Relaxed surfaces of In2SbBi (P2/m)

Miller indices refer to the conventional cell with roughly a = 7.4 Å, b = 4.7 Å, c = 8.0 Å, beta = 89.2°. A slab's termination, or an adsorbate's site, needn't be the most stable one. Unless it was free, the lattice is the bulk crystal's, which may come from another functional.

A (001) slab (4 Bi, 8 In and 4 Sb atoms), relaxed in r2SCAN+rVV10:
16
Lattice="4.6826 0 0 0 7.4011 0 0 0 28.8781" pbc="T T F"
Bi 2.341 5.549 7.053
In 0 6.399 8.585
In 2.341 3.224 8.695
Sb 0 1.796 9.444
Sb 0 5.503 11.346
In 0 0.824 12.169
In 2.341 4.444 12.552
Bi 2.341 1.738 13.616
Bi 2.341 5.774 15.262
In 2.341 3.068 16.326
In 0 6.688 16.709
Sb 0 2.01 17.532
Sb 0 5.716 19.434
In 2.341 4.288 20.183
In 0 1.114 20.293
Bi 2.341 1.963 21.825

A (001) slab (4 Bi, 8 In and 4 Sb atoms), relaxed in r2SCAN+rVV10:
16
Lattice="4.6826 0 0 0 7.4011 0 0 0 28.6834" pbc="T T F"
Sb 0 5.472 6.957
In 2.341 4.566 8.318
In 0 0.315 8.586
Bi 2.341 1.808 9.431
Bi 2.341 5.64 11.159
In 2.341 2.934 12.22
In 0 6.605 12.575
Sb 0 1.91 13.445
Sb 0 5.491 15.239
In 0 0.796 16.108
In 2.341 4.467 16.464
Bi 2.341 1.761 17.525
Bi 2.341 5.593 19.252
In 0 7.086 20.098
In 2.341 2.835 20.366
Sb 0 1.93 21.727

A (100) slab (4 Bi, 8 In and 4 Sb atoms), relaxed in r2SCAN+rVV10:
16
Lattice="4.6826 0 0 0 7.983 0 0 0 27.7388" pbc="T T F"
Sb 0 1.623 7.8
Bi 2.341 5.158 8.081
In 0 6.873 8.225
In 2.341 2.247 9.286
In 2.341 5.892 10.934
Sb 0 7.129 11.976
Bi 2.341 3.149 12.067
In 0 1.816 13.088
In 0 6.167 14.651
Bi 2.341 4.834 15.672
Sb 0 0.854 15.763
In 2.341 2.091 16.805
In 2.341 5.736 18.453
In 0 1.11 19.514
Bi 2.341 2.825 19.658
Sb 0 6.36 19.938

A (101) slab (6 Bi, 12 In and 6 Sb atoms), relaxed in r2SCAN+rVV10:
24
Lattice="4.6826 0 0 0 10.8102 0 0 0 29.22" pbc="T T F"
Sb 0 7.784 6.647
In 2.341 9.207 7.473
Bi 2.341 1.194 8.117
In 0 5.994 8.751
Bi 2.341 4.566 9.726
In 0 0.698 9.793
Sb 0 8.831 11.031
In 2.341 7.195 11.233
Sb 0 1.917 12.418
In 2.341 3.509 12.616
In 0 10.095 13.577
Bi 2.341 6.08 13.986
Bi 2.341 9.722 15.234
In 0 5.707 15.643
In 2.341 1.482 16.604
Sb 0 3.074 16.802
In 2.341 8.606 17.987
Sb 0 6.97 18.189
In 0 4.293 19.427
Bi 2.341 0.425 19.494
In 0 9.807 20.469
Bi 2.341 3.797 21.103
In 2.341 6.594 21.747
Sb 0 8.018 22.573
